Relaxed structures: Pnnm RuP2(010) on Fd-3m Si(100)

6 cells of RuP2(010) on 6 of Si(100), with [001] along [01-3]; the film is strained by +3.0% and −2.9% in the plane and −0.1% along its normal. The learned potential PET-MAD placed the film on the substrate, for up to three pairs of terminations. DFT then relaxed up to 6 Å on each side of the interface, with the rest of the substrate held and the rest of the film rigid, and the same atoms of each slab alone.

The interface (12 H, 96 P, 48 Ru and 102 Si atoms), relaxed in r2SCAN+rVV10:
258
Lattice="3.8403 7.6806 0 -7.6806 7.6806 0 0 0 60.48" pbc="T T F"
H -1.917 5.5 6.959
H 1.923 5.5 6.959
H -5.758 9.34 6.959
H -1.917 9.34 6.959
H 1.923 9.34 6.959
H -1.917 13.18 6.959
H -1.926 3.691 8.109
H -5.766 7.531 8.109
H -1.926 7.531 8.109
H 1.915 7.531 8.109
H -5.766 11.371 8.109
H -1.926 11.371 8.109
Si -1.92 2.223 8.333
Si -5.761 6.063 8.333
Si -1.92 6.063 8.333
Si 1.92 6.063 8.333
Si -5.761 9.904 8.333
Si -1.92 9.904 8.333
Si -0.001 1.896 9.624
Si -3.842 5.736 9.624
Si -0.001 5.736 9.624
Si -3.842 9.576 9.624
Si -0.001 9.576 9.624
Si -3.842 13.416 9.624
Si 0 3.818 10.981
Si -3.84 7.658 10.981
Si 0 7.658 10.981
Si -3.84 11.499 10.981
Si 0 11.499 10.981
Si -3.84 15.339 10.981
Si -1.921 3.842 12.337
Si 1.92 3.842 12.337
Si -5.761 7.683 12.337
Si -1.921 7.683 12.337
Si 1.92 7.683 12.337
Si -1.921 11.523 12.337
Si -1.92 1.92 13.691
Si -5.76 5.76 13.691
Si -1.92 5.76 13.691
Si 1.92 5.76 13.691
Si -5.76 9.601 13.691
Si -1.92 9.601 13.691
Si 0 1.92 15.049
Si -3.84 5.76 15.049
Si 0 5.76 15.049
Si -3.84 9.601 15.049
Si 0 9.601 15.049
Si -3.84 13.441 15.049
Si 0 0 16.407
Si -3.84 3.84 16.407
Si 0 3.84 16.407
Si -3.84 7.681 16.407
Si 0 7.681 16.407
Si -3.84 11.521 16.407
Si -1.92 3.84 17.765
Si 1.92 3.84 17.765
Si -5.76 7.681 17.765
Si -1.92 7.681 17.765
Si 1.92 7.681 17.765
Si -1.92 11.521 17.765
Si -1.92 1.92 19.122
Si -5.76 5.76 19.122
Si -1.92 5.76 19.122
Si 1.92 5.76 19.122
Si -5.76 9.601 19.122
Si -1.92 9.601 19.122
Si 0 1.92 20.48
Si -3.84 5.76 20.48
Si 0 5.76 20.48
Si -3.84 9.601 20.48
Si 0 9.601 20.48
Si -3.84 13.441 20.48
Si 0 0 21.838
Si -3.84 3.84 21.838
Si 0 3.84 21.838
Si -3.84 7.681 21.838
Si 0 7.681 21.838
Si -3.84 11.521 21.838
Si -1.92 3.84 23.196
Si 1.92 3.84 23.196
Si -5.76 7.681 23.196
Si -1.92 7.681 23.196
Si 1.92 7.681 23.196
Si -1.92 11.521 23.196
Si -1.92 1.92 24.553
Si -5.76 5.76 24.553
Si -1.92 5.76 24.553
Si 1.92 5.76 24.553
Si -5.76 9.601 24.553
Si -1.92 9.601 24.553
Si 0.001 1.797 25.91
Si -3.845 5.731 25.895
Si 0.008 5.797 25.937
Si -3.853 9.58 25.916
Si 0.002 9.604 25.894
Si -3.837 13.546 25.911
Si 0.021 3.751 27.114
Si -3.84 11.599 27.135
Si -3.893 7.614 27.261
Si 0.013 7.76 27.331
Si -0.009 11.5 27.264
Si 3.813 7.666 27.502
Si -1.852 3.747 28.49
Si 1.916 3.888 28.452
Si -1.987 11.487 28.537
Si -1.975 7.727 28.599
Si -5.718 7.557 28.864
Si 1.824 7.716 28.899
Si -1.256 5.711 29.58
Si -4.908 9.694 29.609
Si 1.131 5.61 29.889
Si -2.555 9.653 29.876
Si -1.848 13.175 30.137
Si -1.663 2.12 30.174
P -6.804 7.931 31.469
P -0.906 7.876 31.505
P -2.214 5.445 31.606
P -5.514 10.392 31.645
P 0.351 10.405 31.576
P -4.003 13.079 31.558
Ru -4.401 4.882 32.197
Ru 1.458 4.872 32.209
Ru -1.839 9.922 32.244
Ru -0.05 2.273 32.251
Ru -3.114 7.446 32.381
Ru 2.623 7.402 32.371
P -0.749 4.466 32.973
P -5.312 7.042 32.958
P 0.453 6.971 33.023
P -4.008 9.568 33.041
P -2.688 12.092 33.022
P 1.705 9.541 33.094
P 0.76 1.908 34.432
P -3.691 4.441 34.425
P 2.069 4.436 34.436
P -2.439 7.015 34.467
P 3.32 7.005 34.456
P -1.146 9.573 34.46
Ru -1.532 4.88 35.188
Ru -0.268 7.437 35.211
Ru -6.041 7.462 35.179
Ru -4.74 10.005 35.214
Ru 1.018 10.001 35.234
Ru -3.443 12.547 35.2
P -0.655 2.776 35.944
P -5.126 5.336 35.921
P 0.634 5.326 35.933
P -3.882 7.889 35.948
P 1.887 7.882 35.952
P -2.577 10.445 35.952
P -2.257 5.326 37.398
P -6.737 7.886 37.398
P -0.977 7.886 37.398
P -5.457 10.446 37.398
P 0.303 10.446 37.398
P -4.177 13.007 37.398
Ru 0.06 2.326 38.142
Ru -4.42 4.886 38.142
Ru 1.34 4.886 38.142
Ru -3.14 7.446 38.142
Ru 2.62 7.446 38.142
Ru -1.86 10.006 38.142
P -0.824 4.46 38.888
P -5.305 7.021 38.888
P 0.456 7.021 38.888
P -4.025 9.581 38.888
P 1.736 9.581 38.888
P -2.744 12.141 38.888
P 0.777 1.904 40.34
P -3.703 4.464 40.34
P 2.057 4.464 40.34
P -2.423 7.024 40.34
P 3.337 7.024 40.34
P -1.143 9.584 40.34
Ru -1.54 4.89 41.087
Ru -6.021 7.45 41.087
Ru -0.26 7.45 41.087
Ru -4.741 10.01 41.087
Ru 1.02 10.01 41.087
Ru -3.461 12.57 41.087
P -0.657 2.765 41.829
P -5.137 5.325 41.829
P 0.624 5.325 41.829
P -3.857 7.885 41.829
P 1.904 7.885 41.829
P -2.577 10.446 41.829
P -2.257 5.326 43.286
P -6.737 7.886 43.286
P -0.977 7.886 43.286
P -5.457 10.446 43.286
P 0.303 10.446 43.286
P -4.177 13.007 43.286
Ru 0.06 2.326 44.03
Ru -4.42 4.886 44.03
Ru 1.34 4.886 44.03
Ru -3.14 7.446 44.03
Ru 2.62 7.446 44.03
Ru -1.86 10.006 44.03
P -0.824 4.46 44.776
P -5.305 7.021 44.776
P 0.456 7.021 44.776
P -4.025 9.581 44.776
P 1.736 9.581 44.776
P -2.744 12.141 44.776
P 0.777 1.904 46.228
P -3.703 4.464 46.228
P 2.057 4.464 46.228
P -2.423 7.024 46.228
P 3.337 7.024 46.228
P -1.143 9.584 46.228
Ru -1.54 4.89 46.975
Ru -6.021 7.45 46.975
Ru -0.26 7.45 46.975
Ru -4.741 10.01 46.975
Ru 1.02 10.01 46.975
Ru -3.461 12.57 46.975
P -0.657 2.765 47.717
P -5.137 5.325 47.717
P 0.624 5.325 47.717
P -3.857 7.885 47.717
P 1.904 7.885 47.717
P -2.577 10.446 47.717
P -2.261 5.34 49.179
P -6.741 7.901 49.179
P -0.98 7.901 49.179
P -5.461 10.461 49.179
P 0.3 10.461 49.179
P -4.181 13.021 49.179
Ru 0.064 2.325 49.897
Ru -4.416 4.885 49.897
Ru 1.344 4.885 49.897
Ru -3.136 7.445 49.897
Ru 2.624 7.445 49.897
Ru -1.856 10.005 49.897
P -0.813 4.462 50.661
P -5.293 7.022 50.661
P 0.467 7.022 50.661
P -4.013 9.583 50.661
P 1.747 9.583 50.661
P -2.733 12.143 50.661
P 0.804 1.886 52.105
P -3.677 4.446 52.105
P 2.084 4.446 52.105
P -2.397 7.006 52.105
P 3.364 7.006 52.105
P -1.116 9.566 52.105
Ru -1.5 4.869 52.757
Ru -5.981 7.429 52.757
Ru -0.22 7.429 52.757
Ru -4.701 9.989 52.757
Ru 1.06 9.989 52.757
Ru -3.421 12.55 52.757
P -0.611 2.802 53.555
P -5.091 5.362 53.555
P 0.669 5.362 53.555
P -3.811 7.922 53.555
P 1.95 7.922 53.555
P -2.531 10.482 53.555

The strained slab of Pnnm RuP2(010) alone (96 P and 48 Ru atoms), relaxed in r2SCAN+rVV10:
144
Lattice="3.8403 7.6806 0 -7.6806 7.6806 0 0 0 35.84" pbc="T T F"
P -2.232 5.337 6.849
P -6.713 7.897 6.849
P -0.952 7.897 6.849
P -5.433 10.457 6.849
P 0.328 10.457 6.849
P -4.153 13.017 6.849
Ru 0.098 2.259 7.746
Ru -4.382 4.819 7.745
Ru 1.378 4.819 7.746
Ru -3.102 7.379 7.745
Ru 2.658 7.379 7.745
Ru -1.822 9.939 7.745
P -0.841 4.438 8.348
P -5.321 6.998 8.348
P 0.439 6.998 8.348
P -4.041 9.558 8.348
P 1.719 9.558 8.348
P -2.761 12.118 8.348
P 0.753 1.869 9.815
P -3.728 4.429 9.815
P 2.033 4.429 9.815
P -2.448 6.99 9.815
P 3.313 6.99 9.815
P -1.168 9.55 9.815
Ru -1.567 4.865 10.567
Ru -6.047 7.425 10.567
Ru -0.287 7.425 10.567
Ru -4.767 9.986 10.567
Ru 0.993 9.985 10.567
Ru -3.487 12.546 10.567
P -0.688 2.756 11.302
P -5.168 5.316 11.302
P 0.592 5.316 11.302
P -3.888 7.876 11.302
P 1.873 7.876 11.302
P -2.608 10.437 11.302
P -2.276 5.302 12.76
P -6.757 7.863 12.76
P -0.996 7.863 12.76
P -5.477 10.423 12.76
P 0.284 10.423 12.76
P -4.197 12.983 12.76
Ru 0.04 2.302 13.503
Ru -4.44 4.862 13.503
Ru 1.321 4.862 13.503
Ru -3.16 7.422 13.503
Ru 2.601 7.422 13.503
Ru -1.88 9.983 13.503
P -0.844 4.437 14.249
P -5.324 6.997 14.249
P 0.436 6.997 14.249
P -4.044 9.557 14.249
P 1.716 9.557 14.249
P -2.764 12.117 14.249
P 0.757 1.88 15.702
P -3.723 4.44 15.702
P 2.038 4.44 15.702
P -2.443 7 15.702
P 3.318 7 15.702
P -1.163 9.561 15.702
Ru -1.56 4.866 16.449
Ru -6.04 7.426 16.449
Ru -0.28 7.426 16.449
Ru -4.76 9.986 16.449
Ru 1 9.986 16.449
Ru -3.48 12.547 16.449
P -0.676 2.741 17.191
P -5.157 5.302 17.191
P 0.604 5.302 17.191
P -3.876 7.862 17.191
P 1.884 7.862 17.191
P -2.596 10.422 17.191
P -2.276 5.302 18.648
P -6.757 7.863 18.648
P -0.996 7.863 18.648
P -5.477 10.423 18.648
P 0.284 10.423 18.648
P -4.197 12.983 18.648
Ru 0.04 2.302 19.392
Ru -4.44 4.862 19.392
Ru 1.321 4.862 19.392
Ru -3.16 7.422 19.392
Ru 2.601 7.422 19.392
Ru -1.88 9.983 19.392
P -0.844 4.437 20.137
P -5.324 6.997 20.137
P 0.436 6.997 20.137
P -4.044 9.557 20.137
P 1.716 9.557 20.137
P -2.764 12.117 20.137
P 0.757 1.88 21.59
P -3.723 4.44 21.59
P 2.038 4.44 21.59
P -2.443 7 21.59
P 3.318 7 21.59
P -1.163 9.561 21.59
Ru -1.56 4.866 22.337
Ru -6.04 7.426 22.337
Ru -0.28 7.426 22.337
Ru -4.76 9.986 22.337
Ru 1 9.986 22.337
Ru -3.48 12.547 22.337
P -0.676 2.741 23.079
P -5.157 5.302 23.079
P 0.604 5.302 23.079
P -3.876 7.862 23.079
P 1.884 7.862 23.079
P -2.596 10.422 23.079
P -2.28 5.317 24.54
P -6.761 7.877 24.54
P -1 7.877 24.54
P -5.48 10.437 24.54
P 0.28 10.437 24.54
P -4.2 12.997 24.54
Ru 0.045 2.301 25.258
Ru -4.436 4.861 25.258
Ru 1.325 4.861 25.258
Ru -3.156 7.422 25.258
Ru 2.605 7.422 25.258
Ru -1.876 9.982 25.258
P -0.833 4.439 26.023
P -5.313 6.999 26.023
P 0.448 6.999 26.023
P -4.033 9.559 26.023
P 1.728 9.559 26.023
P -2.753 12.119 26.023
P 0.784 1.862 27.466
P -3.696 4.422 27.466
P 2.064 4.422 27.466
P -2.416 6.982 27.466
P 3.344 6.982 27.466
P -1.136 9.543 27.466
Ru -1.52 4.845 28.118
Ru -6 7.405 28.118
Ru -0.24 7.406 28.118
Ru -4.72 9.966 28.118
Ru 1.04 9.966 28.118
Ru -3.44 12.526 28.118
P -0.63 2.778 28.916
P -5.111 5.338 28.916
P 0.65 5.338 28.916
P -3.831 7.899 28.916
P 1.93 7.899 28.916
P -2.55 10.459 28.916
